Relaxed structures: amorphous SiO2/HfO2 with an oxide layer of 50% B and 50% Pb

Each slab has the added oxide between SiO2 below and HfO2 above. Learned potentials melted, quenched and relaxed it. DFT then relaxed only its middle, for up to 12 steps.

A slab (B4Hf24O106Pb4Si24), relaxed in r2SCAN:
162
Lattice="10.5 0 0 0 10.5 0 0 0 29" pbc="T T F"
O 7.549 8.555 5.117
O 9.002 6.321 5.298
O 10.416 8.448 5.253
O 5.518 10.246 5.461
O 6.22 2.295 5.648
Si 8.935 7.883 5.658
O 3.552 1.296 5.758
O 8.865 1.651 5.841
O 2.024 6.709 5.91
O 2.268 9.375 5.87
O 0.997 1.225 5.987
Si 5.123 1.172 6.138
O 8.237 4.099 6.108
O 0.493 4.634 6.056
Si 1.264 8.144 6.157
Si 6.49 9.203 6.196
Si 9.44 5.14 6.326
Si 2.34 0.419 6.392
Si 7.66 2.62 6.36
Si 10.136 1.412 6.811
Si 1.809 5.321 6.777
O 3.163 4.462 7.079
O 5.609 8.139 7.051
O 7.305 10.165 7.244
O 8.773 8.165 7.266
O 9.89 0.076 7.69
O 0.75 8.021 7.706
O 5.156 1.197 7.776
O 10.246 2.674 7.84
O 9.471 5.821 7.804
O 2.434 0.303 8.002
O 7.465 2.416 7.964
Si 8.641 9.618 7.968
O 1.423 5.681 8.33
O 5.323 3.706 8.476
Si 4.047 4.688 8.471
O 4.529 6.225 8.482
Si 0.167 6.698 8.502
Si 5.025 7.752 8.527
Si 6.013 2.256 8.673
O 3.753 8.69 8.943
Si 2.839 9.987 9.332
Si 10.307 2.832 9.435
O 8.428 9.437 9.538
O 6.258 7.84 9.589
O 1.34 2.552 9.906
O 3.294 4.328 9.856
O 10.316 7.136 9.982
O 9.918 4.287 10.075
O 6.198 1.781 10.201
O 9.302 1.787 10.153
O 1.481 9.697 10.201
O 3.747 0.43 10.285
Si 7.335 8.672 10.462
Si 2.334 3.475 10.816
O 6.506 9.788 11.251
Si 6.389 0.868 11.54
Si 9.815 7.365 11.5
O 8.24 7.791 11.475
O 1.435 4.461 11.734
Si 10.316 4.476 11.665
Si 3.551 0.928 11.82
Si 9.284 1.679 11.777
O 3.114 2.481 11.809
Si 1.014 9.911 11.765
O 10.378 0.531 12.106
O 9.831 5.908 12.238
O 0.298 8.484 12.167
O 7.774 1.328 12.265
O 9.698 3.145 12.397
O 5.049 0.947 12.471
O 2.411 10.445 12.483
O 0.896 7.186 14.926
O 0.725 9.664 14.989
O 3.203 6.564 15.112
B 0.217 8.359 15.106
B 1.952 6.337 15.473
O 9.408 8.277 15.48
Pb 5.332 6.431 15.563
Pb 4.575 10.157 15.948
B 1.634 10.106 15.993
Pb 9.086 0.032 16.115
Pb 9.513 5.994 16.122
O 1.434 5.328 16.25
O 1.645 0.909 16.356
O 6.859 1.909 16.383
O 6.895 4.422 16.362
O 5.986 8.525 16.368
O 2.397 9.091 16.515
B 7.244 3.161 16.716
O 8.01 3.178 17.963
O 5.365 6.516 18.049
O 7.897 6.704 18.036
O 10.396 10.023 17.964
O 0.192 3.277 18.108
O 2.74 3.283 18.066
O 0.072 6.755 18.07
O 7.749 10.158 18.064
O 5.139 10.47 18.096
O 2.648 6.759 18.185
Hf 1.563 4.977 18.345
Hf 6.678 8.367 18.319
Hf 1.561 1.635 18.354
O 5.525 3.221 18.366
Hf 6.653 1.429 18.508
Hf 6.718 4.964 18.502
Hf 1.558 8.463 18.486
O 2.35 10.301 18.648
Hf 9.418 3.198 19.649
Hf 4.069 3.285 19.723
Hf 4.068 6.714 19.682
Hf 9.333 6.724 19.68
Hf 9.3 10.166 19.658
O 8.219 1.466 19.828
O 8.206 8.441 19.844
Hf 3.974 10.296 19.788
O 8.238 4.927 19.85
O 2.956 4.992 19.917
O 0.242 1.455 20.029
O 2.964 1.633 19.968
O 2.982 8.428 20
O 5.502 8.463 19.983
O 0.27 4.998 20.07
O 0.241 8.468 20.114
O 5.493 1.403 20.196
O 5.511 5.05 20.175
O 4.372 3.23 21.805
O 9.624 3.233 21.796
O 4.374 6.727 21.805
O 9.625 6.726 21.795
O 4.377 10.227 21.803
O 9.628 10.225 21.795
O 1.652 3.222 21.997
O 6.899 3.226 22
O 1.652 6.721 21.999
O 6.901 6.724 22.001
O 1.655 10.222 21.994
O 6.902 10.225 21.996
Hf 0.542 1.471 22.279
Hf 5.789 1.474 22.289
Hf 0.539 4.972 22.282
Hf 5.787 4.976 22.29
Hf 0.542 8.471 22.28
Hf 5.79 8.475 22.288
Hf 3.123 3.221 23.389
Hf 8.377 3.225 23.383
Hf 3.124 6.721 23.389
Hf 8.378 6.723 23.384
Hf 3.124 10.221 23.387
Hf 8.378 10.223 23.381
O 9.672 1.477 23.749
O 1.978 1.47 23.811
O 4.42 1.475 23.761
O 7.233 1.474 23.81
O 1.977 4.969 23.812
O 4.418 4.976 23.764
O 7.23 4.974 23.814
O 9.671 4.977 23.756
O 1.978 8.473 23.811
O 4.42 8.474 23.76
O 7.232 8.476 23.811
O 9.672 8.473 23.751

A slab (B4Hf24O106Pb4Si24), relaxed in r2SCAN:
162
Lattice="10.5 0 0 0 10.5 0 0 0 29" pbc="T T F"
O 5.884 4.93 5.199
O 6.747 2.186 5.285
O 7.482 9.965 5.351
O 4.007 6.961 5.484
O 6.456 7.503 5.497
O 4.28 2.982 5.648
O 2.08 8.963 5.692
O 2.395 1.121 5.767
O 1.597 6.34 5.821
Si 5.82 3.424 5.855
O 1.711 3.65 5.851
Si 5.43 6.338 5.927
Si 7.099 0.85 6.152
Si 2.645 7.499 6.173
O 8.898 7.745 6.21
Si 7.484 8.54 6.163
Si 2.865 2.581 6.288
O 9.919 5.189 6.271
Si 1.023 4.974 6.463
Si 1.762 10.338 6.522
O 0.201 0.15 6.852
O 5.765 0.5 7.051
Si 9.241 6.435 7.1
O 8.332 1.097 7.172
O 6.34 3.605 7.396
O 5.428 6.012 7.542
O 7.07 8.876 7.711
O 7.943 5.783 7.792
O 2.886 7.628 7.778
O 3.097 2.569 7.888
Si 9.657 0.679 7.982
O 2.472 10.2 7.966
O 1.308 4.886 8.065
Si 6.574 5.019 8.179
O 10.321 6.966 8.221
Si 6.027 9.979 8.302
Si 3.154 8.936 8.7
O 10.076 2.051 8.776
O 4.735 9.194 8.83
Si 0.521 5.785 9.122
O 9.449 10.095 9.156
O 6.644 0.266 9.52
Si 3.096 2.561 9.505
O 9.991 4.648 9.697
O 6.525 4.756 9.751
Si 0.025 3.1 9.985
O 4.27 3.574 9.98
O 1.644 3.003 10.057
O 2.43 8.757 10.103
O 1.554 6.295 10.206
O 3.516 1.174 10.262
Si 5.7 3.715 10.706
Si 9.383 9.766 10.762
O 6.639 2.418 10.908
Si 6.759 0.804 11.023
O 9.123 8.234 11.028
O 0.399 10.074 11.374
O 8.231 0.258 11.476
Pb 7.724 6.643 11.498
Si 1.755 9.172 11.504
O 10.04 3.023 11.572
Si 3.843 0.818 11.843
Si 1.903 6.27 11.779
O 5.446 0.328 11.893
O 3.46 5.989 12.047
O 5.538 4.386 12.145
O 2.886 10.053 12.244
O 1.46 7.763 12.296
O 1.124 5.028 12.409
Si 10.256 4.205 12.733
O 3.512 1.939 12.925
O 9.133 5.37 12.895
Si 4.619 5.411 13.001
O 5.622 6.648 13.251
O 7.626 7.726 13.598
B 6.449 7.323 14.103
Pb 1.645 1.58 14.223
O 0.068 3.498 14.174
O 3.483 8.311 14.255
O 4.141 4.679 14.351
Pb 9.744 7.182 14.382
Pb 4.875 9.802 14.949
O 1.473 6.083 15.224
O 6.03 7.712 15.363
B 4.873 4.448 15.524
O 5.869 5.347 15.845
Hf 2.569 7.657 15.785
O 1.962 2.806 16.03
Hf 0.674 4.394 16.003
O 9.392 5.772 16.101
O 4.577 3.397 16.311
B 5.635 6.659 16.357
O 3.034 9.638 16.485
O 4.143 6.81 16.662
O 10.053 3.672 17.549
O 6.492 6.917 17.522
B 3.426 10.352 17.595
O 7.236 1.02 17.717
O 1.597 7.477 17.733
Hf 3.277 2.981 17.776
O 1.919 4.62 17.768
Hf 8.44 5.964 17.835
O 10.075 0.787 17.941
O 2.627 0.908 18.017
O 7.503 4.099 18.027
O 4.662 10.154 18.127
Hf 8.702 2.256 18.28
O 9.102 7.85 18.38
Hf 3.158 6.317 18.519
O 4.318 4.727 18.707
O 4.851 2.351 18.974
Hf 6.042 0.716 19.188
Hf 0.898 0.872 19.319
O 9.808 5.718 19.335
O 4.288 7.64 19.344
Hf 0.32 7.656 19.323
Hf 6.059 4.027 19.398
Hf 0.558 4.156 19.405
Hf 6.181 7.74 19.4
O 2.03 2.663 19.72
O 1.29 9.442 19.8
O 7.243 2.374 19.929
O 9.962 2.482 19.853
O 7.002 5.942 19.882
O 6.962 9.491 19.892
O 1.773 6.009 19.956
O 0.644 0.724 21.538
O 5.895 0.722 21.541
O 0.64 4.212 21.549
O 5.891 4.211 21.543
O 0.642 7.71 21.538
O 5.893 7.712 21.536
O 3.169 0.715 21.729
O 8.419 0.718 21.737
O 3.165 4.211 21.743
O 8.416 4.215 21.746
O 3.165 7.708 21.727
O 8.416 7.716 21.734
Hf 2.049 2.462 22.029
Hf 7.3 2.466 22.03
Hf 2.048 5.959 22.028
Hf 7.301 5.964 22.025
Hf 2.053 9.462 22.016
Hf 7.303 9.466 22.024
Hf 4.635 0.711 23.12
Hf 9.888 0.716 23.123
Hf 4.636 4.209 23.125
Hf 9.884 4.214 23.132
Hf 4.633 7.709 23.115
Hf 9.885 7.715 23.121
O 0.676 2.461 23.502
O 5.925 2.463 23.5
O 0.675 5.966 23.499
O 5.924 5.963 23.492
O 0.676 9.466 23.483
O 3.486 9.459 23.541
O 5.924 9.463 23.487
O 3.485 2.457 23.555
O 8.737 2.464 23.559
O 3.486 5.964 23.551
O 8.735 5.97 23.553
O 8.737 9.465 23.552

A slab (B4Hf24O106Pb4Si24), relaxed in r2SCAN:
162
Lattice="10.5 0 0 0 10.5 0 0 0 29" pbc="T T F"
O 0.84 8.941 5.125
O 9.098 7.178 5.367
O 5.346 7.885 5.444
O 3.725 9.862 5.388
O 8.989 4.465 5.629
O 6.382 10.398 5.579
O 1.665 0.791 5.692
O 8.192 1.866 5.784
O 4.191 5.452 5.82
O 6.791 5.821 5.845
Si 2.143 9.735 5.829
O 2.261 3.598 5.856
Si 9.937 8.491 5.904
Si 5.168 9.394 6.012
O 8.937 9.77 5.993
Si 8.383 5.905 6.114
Si 5.375 6.476 6.242
Si 7.77 0.373 6.293
Si 1.586 2.216 6.454
Si 9.028 3.075 6.481
Si 2.922 4.879 6.648
O 0.037 2.566 6.66
O 1.899 6.135 6.887
O 2.336 8.826 7.19
O 10.449 7.977 7.358
O 5.347 9.317 7.64
O 8.534 5.994 7.739
Si 1.474 7.513 7.667
O 2.355 1.893 7.84
O 5.153 6.781 7.84
O 7.542 0.557 7.888
O 8.458 3.424 7.979
O 3.437 4.273 8.079
Si 8.52 4.809 8.849
Si 5.214 8.133 8.755
Si 2.932 2.97 8.894
O 1.753 7.272 9.243
Si 7.663 0.426 9.538
O 4.321 2.455 9.517
O 9.922 4.897 9.647
O 6.457 7.733 9.701
O 3.97 8.546 9.675
O 8.265 9.452 9.908
O 1.9 3.49 9.991
O 7.391 4.94 9.954
O 6.144 0.631 10.08
Si 2.59 8.092 10.377
O 8.59 1.288 10.633
Si 7.718 8.118 10.623
Si 5.08 1.689 10.712
O 8.971 7.103 10.856
O 1.613 9.287 10.894
Si 9.595 5.627 11.051
Pb 5.556 5.003 11.306
Si 1.589 4.106 11.422
O 3.882 0.891 11.458
O 0.714 5.599 11.53
O 5.761 2.752 11.724
O 3.044 7.233 11.674
O 0.563 3.048 12.062
O 7.077 8.281 12.101
Si 8.891 0.9 12.214
O 8.922 4.705 12.212
O 2.789 4.577 12.35
Si 1.059 9.509 12.418
O 10.215 10.449 12.389
O 7.571 0.179 12.898
Si 3.819 0.36 12.978
Si 9.87 3.615 13.008
O 5.023 9.734 13.046
Hf 1.997 6.392 13.093
O 8.992 2.248 13.165
O 0.849 8.076 13.156
Si 6.603 9.389 13.17
O 2.315 10.235 13.215
O 5.652 5.069 13.797
O 4.048 1.456 14.121
Pb 6.009 2.628 14.148
O 0.098 4.536 14.143
O 6.77 8.72 14.638
O 3.023 6.21 14.764
Hf 4.776 5.647 15.387
B 5.908 8.729 15.716
Pb 2.582 0.078 16.008
O 9.578 2.84 16.105
O 5.102 3.797 16.166
Pb 9.973 4.927 16.185
O 5.575 7.421 16.212
O 5.414 9.893 16.206
O 0.247 0.713 16.473
B 9.746 1.651 16.693
O 8.911 1.225 17.745
O 3.64 1.308 17.73
O 4.227 5.548 17.875
O 1.722 9.316 17.945
O 6.336 1.872 18.125
Hf 5.447 3.705 18.097
O 6.825 5.281 18.067
Hf 5.335 0.005 18.214
O 1.312 5.675 18.214
O 4.215 8.733 18.168
O 6.711 8.851 18.209
Hf 5.473 7.178 18.418
O 9.528 8.739 18.389
Hf 0.065 10.4 18.432
O 0.841 2.058 18.708
B 0.538 6.382 19.102
O 9.705 6.231 19.25
B 0.309 3.106 19.402
Hf 2.794 1.688 19.537
Hf 7.941 1.747 19.502
O 9.457 3.415 19.479
O 3.875 3.509 19.451
Hf 2.908 5.369 19.498
Hf 2.802 8.878 19.575
Hf 8.075 8.971 19.635
Hf 8.063 5.22 19.66
O 4.004 0.079 19.881
O 4.001 7.017 19.926
O 6.683 0.118 20.004
O 9.201 0.204 20.017
O 6.834 3.566 20.037
O 6.951 7.02 20.03
O 1.338 7.098 20.025
O 1.46 0.037 20.114
O 1.306 3.773 20.119
O 2.637 1.831 21.744
O 7.886 1.842 21.736
O 2.639 5.337 21.743
O 7.889 5.328 21.736
O 2.635 8.833 21.744
O 7.883 8.83 21.735
O 0.111 1.835 21.93
O 5.359 1.835 21.93
O 0.114 5.336 21.935
O 5.362 5.334 21.928
O 0.109 8.835 21.93
O 5.358 8.835 21.931
Hf 1.228 0.085 22.226
Hf 6.475 0.085 22.219
Hf 1.231 3.585 22.226
Hf 6.482 3.584 22.221
Hf 1.23 7.086 22.228
Hf 6.478 7.085 22.218
Hf 3.897 1.833 23.326
Hf 9.144 1.834 23.32
Hf 3.899 5.333 23.324
Hf 9.143 5.332 23.322
Hf 3.893 8.833 23.327
Hf 9.142 8.833 23.319
O 2.602 0.083 23.698
O 7.852 0.086 23.684
O 10.292 0.084 23.748
O 2.608 3.586 23.696
O 5.049 3.584 23.749
O 7.855 3.586 23.697
O 10.296 3.582 23.75
O 2.605 7.086 23.699
O 5.048 7.083 23.747
O 7.853 7.082 23.688
O 5.045 0.084 23.751
O 10.294 7.086 23.751

A slab (B4Hf24O106Pb4Si24), relaxed in r2SCAN:
162
Lattice="10.5 0 0 0 10.5 0 0 0 29" pbc="T T F"
O 9.739 0.756 5.084
O 1.187 9.284 5.214
O 9.006 8.667 5.412
O 8.738 3.546 5.511
O 8.251 6.157 5.495
Si 10.173 9.781 5.67
O 3.973 8.956 5.813
O 6.047 0.08 5.929
O 2.245 6.961 5.871
Si 9.345 2.083 5.995
O 5.645 2.652 6.02
O 3.972 4.904 6.02
O 6.487 8.022 6.082
Si 2.411 8.58 6.085
Si 8.047 7.609 6.209
Si 8.325 4.835 6.432
O 3.032 2.526 6.538
Si 5.438 9.182 6.488
Si 6.451 1.424 6.732
O 0.265 2.458 6.661
Si 4.377 3.445 6.652
Si 2.793 5.747 6.799
O 8.058 1.578 6.855
Si 1.647 2.975 7.293
O 1.712 4.614 7.271
O 6.914 4.845 7.279
O 10.213 9.863 7.291
O 9.506 5.06 7.545
O 2.159 9.079 7.621
O 8.411 7.379 7.818
O 3.34 6.514 8.111
O 5.422 9.258 8.131
O 4.755 3.789 8.212
O 0.404 7.352 8.214
Si 0.667 8.96 8.235
O 5.941 1.275 8.265
Si 9.608 6.411 8.443
O 1.731 2.239 8.722
Si 6.05 4.673 8.66
Si 6.061 10.367 9.104
O 5.584 6.129 9.256
O 7.607 10.058 9.435
O 9.665 1.135 9.525
Si 4.05 6.633 9.551
O 3.201 0.403 9.775
O 6.855 3.939 9.824
O 0.713 9.473 9.765
O 9.501 6.094 10.007
Si 2.4 1.78 10.108
O 3.833 8.152 10.11
Si 8.394 0.577 10.391
Si 0.134 0.271 10.533
Si 3.864 9.689 10.637
O 5.408 10.181 10.574
O 3.495 5.654 10.706
O 3.131 3.034 10.781
O 9.275 3.595 10.757
O 7.442 1.708 11.014
Si 7.703 3.304 11.023
O 1.094 4.761 10.999
Si 10.02 4.993 11.085
O 1.261 1.223 11.159
Si 2.648 4.467 11.431
O 9.375 10.338 11.505
O 3.307 9.666 12.146
O 7.349 3.941 12.459
O 9.499 5.496 12.54
O 2.839 4.433 12.999
Pb 5.708 7.578 13.197
B 3.04 10.314 13.326
Si 8.185 4.997 13.395
O 3.507 1.052 13.578
O 7.19 6.129 13.892
O 3.611 7.486 14.337
O 2.359 9.601 14.287
B 3.511 1.919 14.672
O 8.866 4.285 14.703
B 2.726 8.396 14.807
Pb 1.73 4.488 14.858
O 4.659 2.513 15.038
O 2.335 2.208 15.368
O 5.825 7.995 15.419
O 7.503 0.316 15.57
O 7.229 2.982 15.773
O 3.713 5.149 15.77
B 8.202 4.045 15.884
O 2.301 8.065 16.089
Hf 5.128 3.822 16.503
Hf 4.227 6.945 16.451
Si 7.218 1.544 16.608
Hf 6.412 9.46 16.572
Pb 9.242 7.186 16.764
O 8.353 4.797 16.969
O 3.234 0.019 17.233
O 5.796 0.843 17.235
O 5.699 5.724 17.225
Hf 2.13 1.877 17.457
O 0.826 3.281 17.644
O 3.736 3.26 17.741
O 8.312 1.485 17.797
O 5.018 8.667 17.886
Hf 1.96 9.047 17.891
O 7.84 9.206 17.93
O 0.837 0.377 18.024
O 0.061 8.505 17.961
O 6.425 3.299 18.082
O 3.118 7.027 18.282
O 8.378 6.722 18.747
Hf 9.499 10.471 18.683
Hf 7.044 5.154 18.787
Hf 4.519 0.167 18.935
Pb 0.518 4.806 19.128
O 3.043 1.488 19.356
O 2.963 9.299 19.698
Hf 7.556 2.367 19.795
Hf 4.1 3.161 19.798
O 8.57 4.126 19.814
O 6.02 6.71 19.805
Hf 4.29 7.683 19.781
Hf 7.505 8.193 19.779
O 5.633 1.533 19.891
O 9.117 1.242 20.112
O 2.483 4.27 20.218
O 9.142 9.208 20.231
O 5.701 9.302 20.183
O 5.811 4.199 20.279
O 0.497 2.865 21.876
O 4.021 2.865 21.879
O 7.509 2.863 21.882
O 0.511 8.115 21.874
O 4.031 8.117 21.872
O 7.521 8.114 21.877
O 0.512 0.143 22.067
O 4.017 0.144 22.065
O 7.515 0.144 22.074
O 0.514 5.391 22.074
O 4.019 5.392 22.075
O 7.515 5.394 22.08
Hf 2.264 4.285 22.359
Hf 5.767 4.279 22.368
Hf 9.261 4.278 22.365
Hf 2.266 9.534 22.352
Hf 5.768 9.53 22.355
Hf 9.263 9.529 22.358
Hf 0.508 1.616 23.459
Hf 4.013 1.615 23.46
Hf 7.511 1.616 23.467
Hf 0.517 6.868 23.46
Hf 4.022 6.87 23.459
Hf 7.52 6.87 23.466
O 2.256 2.915 23.826
O 5.761 2.913 23.845
O 9.255 2.913 23.843
O 2.272 8.168 23.823
O 5.772 8.166 23.835
O 9.268 8.165 23.837
O 2.262 0.475 23.877
O 5.759 0.47 23.883
O 9.264 0.47 23.885
O 2.268 5.728 23.883
O 5.767 5.724 23.891
O 9.27 5.722 23.889

A slab (B4Hf24O106Pb4Si24), relaxed in r2SCAN:
162
Lattice="10.5 0 0 0 10.5 0 0 0 29" pbc="T T F"
O 0.157 7.94 5.235
O 8.508 2.124 5.267
O 2.84 7.321 5.317
O 8 7.351 5.278
O 0.565 1.267 5.422
O 2.162 9.77 5.431
O 5.884 2.443 5.507
O 5.411 6.386 5.482
O 3.276 1.653 5.638
O 7.429 4.682 5.635
O 9.048 9.944 5.633
Si 1.643 8.293 5.814
Si 9.534 1 5.9
Si 7.337 3.072 5.941
Si 9.2 8.319 5.884
Si 1.981 0.748 6.047
Si 6.974 6.236 5.954
Si 3.934 6.487 6.176
O 3.195 5.057 6.402
Si 4.66 1.943 6.457
O 4.979 0.571 7.272
O 1.437 8.235 7.411
O 9.583 1.3 7.504
O 7.467 2.858 7.549
O 4.41 3.12 7.546
O 9.196 7.953 7.487
O 7.012 6.582 7.555
O 4.149 7.168 7.618
O 1.915 0.639 7.692
Si 3.121 4.091 7.689
O 1.792 3.168 7.822
O 7.395 0.229 8.119
Si 8.22 1.629 8.307
Si 5.835 0.018 8.525
Si 8.152 7.243 8.515
Si 1.863 1.843 8.784
O 5.463 9.027 8.929
O 3.159 4.998 8.981
Si 4.39 7.837 9.045
Si 1.524 8.228 8.989
O 8.85 5.946 9.293
O 1.256 6.718 9.514
O 3.032 8.588 9.503
O 5.607 1.165 9.715
O 3.204 1.951 9.687
O 7.754 8.22 9.718
O 0.493 9.205 9.745
O 8.456 1.921 9.835
O 0.765 1.746 9.968
O 4.794 6.649 10.112
Si 3.953 5.258 10.329
Si 4.59 2.228 10.432
O 4.816 3.895 10.561
Si 8.99 5.487 10.86
Si 1.285 6.348 11.09
O 8.268 4.089 11.208
Si 8.395 2.484 11.331
O 0.067 5.316 11.316
O 2.746 5.595 11.44
Si 7.907 8.178 11.369
Si 0.286 9.149 11.37
Si 0.764 1.6 11.618
O 8.324 6.646 11.746
O 9.222 9.102 11.718
O 1.07 7.773 11.877
O 4.587 1.852 11.999
O 0.945 10.497 11.981
O 7.187 1.821 12.14
O 9.76 2.055 12.084
O 6.618 8.616 12.128
O 1.784 2.468 12.463
Pb 4.556 9.114 12.566
Si 5.85 1.599 13.034
Pb 2.967 3.901 13.64
O 5.529 0.207 13.725
O 5.88 2.74 14.191
O 8.684 5.202 14.512
O 2.54 6.439 14.62
O 3.803 8.484 14.673
O 1.129 4.595 14.803
Pb 9.839 3.061 14.904
B 8.302 6.154 15.206
B 3.528 7.277 15.192
Pb 2.987 0.412 15.288
B 1.472 5.834 15.287
B 5.981 2.267 15.512
O 1.024 1.703 15.886
O 7.904 7.102 15.957
O 4.747 1.948 16.085
O 7.222 2.182 16.075
O 0.87 6.45 16.337
O 4.198 6.755 16.269
O 2.802 0.484 17.61
O 9.763 3.358 17.695
O 9.467 0.865 17.832
Hf 0.845 1.848 17.816
O 6.076 8.658 17.844
O 9.632 8.663 17.829
O 2.6 3.104 17.92
O 6.12 0.8 18.006
O 5.956 3.322 17.997
Hf 7.845 7.562 17.966
O 2.574 8.159 18.042
Hf 4.367 1.878 18.145
Hf 7.76 1.999 18.063
Hf 0.651 7.291 18.128
Hf 4.545 7.292 18.117
O 6.43 6.206 18.5
O 9.228 6.197 18.556
O 1.079 5.634 19.193
O 4.082 5.617 19.163
O 0.935 0.452 19.389
Hf 5.918 4.549 19.45
Hf 9.756 4.455 19.355
Hf 2.615 9.747 19.367
Hf 9.589 9.998 19.405
Hf 2.562 4.326 19.471
Hf 6.105 9.933 19.472
O 4.277 0.47 19.676
O 7.856 0.615 19.731
O 7.879 3.521 19.737
O 7.85 8.527 19.838
O 0.817 3.164 19.901
O 4.324 3.175 19.938
O 4.401 8.449 19.893
O 0.785 8.47 19.903
O 2.596 4.387 21.556
O 6.093 4.394 21.553
O 9.594 4.388 21.551
O 2.597 9.636 21.555
O 6.094 9.643 21.552
O 9.591 9.639 21.552
O 2.594 1.858 21.748
O 6.093 1.866 21.746
O 9.595 1.861 21.748
O 2.594 7.108 21.749
O 9.594 7.111 21.742
O 6.094 7.116 21.752
Hf 0.845 2.975 22.037
Hf 4.343 2.979 22.037
Hf 7.844 2.98 22.035
Hf 0.844 8.225 22.034
Hf 4.342 8.228 22.039
Hf 7.844 8.23 22.035
Hf 2.593 0.389 23.139
Hf 6.093 0.393 23.136
Hf 9.592 0.39 23.137
Hf 2.593 5.639 23.141
Hf 6.093 5.642 23.14
Hf 9.593 5.641 23.135
O 0.843 4.345 23.509
O 4.345 4.347 23.512
O 7.844 4.347 23.508
O 0.842 9.595 23.506
O 4.345 9.597 23.512
O 7.844 9.598 23.51
O 0.843 1.537 23.567
O 4.343 1.538 23.563
O 7.842 1.54 23.561
O 0.841 6.788 23.563
O 4.341 6.788 23.567
O 7.847 6.79 23.562

A slab (B4Hf24O106Pb4Si24), relaxed in r2SCAN:
162
Lattice="10.5 0 0 0 10.5 0 0 0 29" pbc="T T F"
O 2.934 7.616 5.037
O 2.021 5.082 5.191
O 2.283 10.496 5.405
O 10.009 3.853 5.556
O 4.697 5.555 5.595
Si 3.159 6.142 5.721
O 1.854 2.555 5.811
O 7.084 4.106 5.812
Si 2.674 8.983 5.919
Si 1.091 3.98 5.989
O 6.705 0.15 6.17
Si 2.622 1.268 6.389
O 4.266 1.364 6.377
Si 8.585 3.684 6.402
O 9.384 10.019 6.366
Si 6.032 5.204 6.485
O 4.204 9.258 6.497
O 8.49 2.088 6.746
O 6.965 6.523 6.739
Si 5.177 0.056 6.776
O 1.292 8.655 6.751
Si 8.154 0.487 6.897
O 9.471 7.399 6.969
Si 10.236 8.835 7.162
O 2.877 6.383 7.308
O 1.141 4.42 7.555
O 8.774 4.814 7.583
Si 8.352 6.4 7.601
O 2.164 1.002 7.949
O 5.543 4.683 7.959
O 5.476 10.496 8.339
Si 2.068 5.465 8.372
O 8.065 0.122 8.475
O 10.206 9.215 8.742
O 8.012 6.911 9.09
O 3.222 4.653 9.206
Si 4.827 4.862 9.425
O 1.008 6.15 9.36
Si 2.319 0.925 9.56
Si 9.155 10.17 9.56
Si 5.152 10.419 9.884
O 3.857 0.902 10.089
O 4.947 6.316 10.143
O 1.557 2.22 10.185
O 1.644 10.135 10.246
O 9.692 1.007 10.276
O 4.945 8.873 10.293
O 5.494 3.779 10.439
Si 8.284 7.564 10.538
O 8.437 9.17 10.581
O 6.322 0.482 10.833
Si 0.737 6.597 10.887
Si 0.202 1.96 11.107
O 9.661 6.941 11.091
Si 5.364 7.529 11.114
O 1.85 7.73 11.125
O 10.064 3.416 11.424
O 6.954 7.346 11.436
Si 1.614 9.255 11.621
O 0.978 5.5 12.043
Si 5.732 3.793 12.076
Si 6.315 0.704 12.429
O 7.162 4.474 12.385
O 0.75 1.327 12.466
O 0.272 9.246 12.463
O 2.891 9.701 12.507
O 5.837 2.23 12.643
O 4.66 7.705 12.579
Pb 3.113 2.515 12.722
Si 10.492 4.378 12.678
O 4.398 4.339 12.764
O 7.713 0.291 13.104
O 5.267 10.242 13.197
Si 4.141 9.072 13.305
O 9.204 4.984 13.45
B 7.884 4.532 13.561
O 0.984 3.638 13.745
B 8.651 0.948 13.845
O 8.932 2.254 13.823
Pb 9.928 8.522 14.256
Hf 0.389 1.811 14.474
O 9.54 0.192 14.61
O 7.281 4.323 14.754
O 2.255 1.066 14.922
O 3.785 8.903 14.872
Pb 6.671 8.583 16.091
O 1.001 9.108 16.097
Hf 2.713 10.135 16.096
O 6.874 0.495 16.344
O 0.166 2.535 16.294
Pb 2.434 5.449 16.32
B 5.713 1.112 16.561
O 5.09 5.229 16.648
Hf 6.815 4.197 16.666
O 4.551 0.427 16.789
O 5.578 2.445 16.869
O 8.622 9.324 16.902
O 8.163 5.557 17.123
B 9.869 3.075 17.222
O 8.516 2.712 17.3
O 0.597 6.83 17.727
Hf 10.332 8.761 17.749
O 3.209 6.938 17.781
O 2.814 3.702 17.933
O 2.452 0.575 18.006
Hf 8.318 0.707 17.981
O 10.437 3.991 18.111
O 6.036 7.485 18.063
Hf 3.931 2.012 18.246
O 10.228 0.278 18.325
Hf 9.476 5.806 18.537
Hf 4.868 5.907 18.514
O 6.09 4.274 18.866
O 8.856 7.728 18.921
O 6.979 9.978 19.157
O 1.065 8.983 19.415
Hf 2.163 7.304 19.508
Hf 1.51 3.882 19.625
Hf 1.283 0.545 19.75
Hf 6.948 8.065 19.7
O 8.335 1.426 19.814
O 5.211 1.76 19.822
O 2.767 2.168 19.947
O 3.298 5.483 19.874
O 3.801 8.505 20.004
O 8.469 5.016 20.134
O 0.574 5.672 20.087
O 0.336 2.288 20.223
O 5.793 6.258 20.661
Hf 6.69 4.232 20.83
Hf 6.676 0.696 20.857
O 8.156 7.452 21.279
O 2.6 0.181 21.465
O 6.128 8.873 21.466
O 0.111 0.156 21.588
O 2.236 4.037 21.59
O 2.454 7.297 21.605
Hf 3.812 2.045 21.727
O 7.383 2.599 21.713
Hf 9.451 5.725 21.844
O 10.497 7.515 21.842
Hf 9.418 1.902 21.879
O 4.86 3.863 21.879
Hf 3.754 5.658 21.904
Hf 4.043 9.082 21.913
O 10.106 3.821 22.084
O 8.11 0.318 22.247
O 5.039 0.506 22.151
Hf 9.113 9.024 22.25
O 7.542 5.237 22.624
Hf 6.668 7.101 22.703
O 4.673 7.248 22.965
Hf 1.419 0.255 23.177
Hf 1.243 3.87 23.284
Hf 1.357 7.408 23.303
O 2.631 2.087 23.39
O 2.712 9.133 23.543
O 0.127 1.905 23.571
O 2.623 5.512 23.613
O 0.147 5.695 23.624
O 7.943 8.228 23.655
O 0.185 9.165 23.728
